Relaxed structures: Pm-3m ZrRu(110) on Fm-3m TaC(100)

2 cells of ZrRu(110) on 3 of TaC(100), with [001] along [011]; the film is strained by +2.7% and −3.2% in the plane and −0.6% along its normal. The learned potential PET-MAD placed the film on the substrate, for up to three pairs of terminations. DFT then relaxed up to 6 Å on each side of the interface, with the rest of the substrate held and the rest of the film rigid, and the same atoms of each slab alone.

The interface (18 C, 10 Ru, 18 Ta and 10 Zr atoms), relaxed in r2SCAN+rVV10:
56
Lattice="3.1504 0 0 0 9.4512 0 0 0 35.84" pbc="T T F"
C 0.004 0.003 6.527
C 0.004 3.153 6.527
C 0.004 6.303 6.527
Ta 1.579 1.579 6.749
Ta 1.579 4.73 6.749
Ta 1.579 7.88 6.749
C 1.576 1.576 8.807
C 1.576 4.726 8.807
C 1.576 7.876 8.807
Ta 0 0 8.886
Ta 0 3.15 8.886
Ta 0 6.301 8.886
C 0 0 11.058
Ta 1.575 1.575 11.058
C 0 3.15 11.058
Ta 1.575 4.726 11.058
C 0 6.301 11.058
Ta 1.575 7.876 11.058
Ta 3.15 0 13.292
C 1.575 1.558 13.273
Ta 3.15 3.124 13.307
C 1.575 4.726 13.272
Ta 3.15 6.327 13.307
C 1.575 7.893 13.274
Ta 1.575 4.726 15.423
Ta 1.575 1.597 15.525
C 0 3.149 15.47
C 0 6.302 15.47
Ta 1.575 7.853 15.525
C 0 0 15.584
Ta 0 3.202 17.579
Ta 0 6.248 17.579
Ta 0 0 17.84
C 1.575 1.635 17.765
C 1.575 7.815 17.765
C 1.575 4.725 18.518
Zr 1.575 2.214 20.043
Zr 1.575 7.236 20.043
Ru 0.001 4.725 20.073
Ru 0 0 20.508
Ru 0 2.392 22.505
Zr 1.575 4.725 22.477
Ru 0 7.059 22.505
Zr 1.575 -0.001 22.574
Ru 0 -0.001 24.79
Zr 1.576 2.362 24.79
Ru 0 4.725 24.79
Zr 1.576 7.088 24.79
Zr 1.581 -0.001 27.112
Ru 0 2.36 27.099
Zr 1.581 4.725 27.112
Ru 0 7.085 27.099
Ru 0.006 4.721 29.168
Ru 0.006 9.447 29.168
Zr 1.581 2.362 29.406
Zr 1.581 7.088 29.406

The strained slab of Pm-3m ZrRu(110) alone (10 Ru and 10 Zr atoms), relaxed in r2SCAN+rVV10:
20
Lattice="3.1504 0 0 0 9.4512 0 0 0 22.4" pbc="T T F"
Zr 1.576 2.362 6.613
Zr 1.579 7.086 6.613
Ru 0.003 0.015 6.795
Ru 0.003 4.738 6.795
Zr 1.577 -0.001 8.898
Ru 0.001 2.364 8.908
Zr 1.577 4.725 8.899
Ru 0.002 7.089 8.908
Zr 1.577 2.361 11.2
Ru 0.002 4.724 11.2
Zr 1.577 7.087 11.2
Ru 0.002 9.449 11.2
Ru 0.001 2.358 13.509
Zr 1.582 4.724 13.522
Ru 0.001 7.084 13.509
Zr 1.582 9.449 13.522
Ru 0.008 4.72 15.578
Ru 0.008 9.445 15.578
Zr 1.583 2.361 15.816
Zr 1.583 7.086 15.816
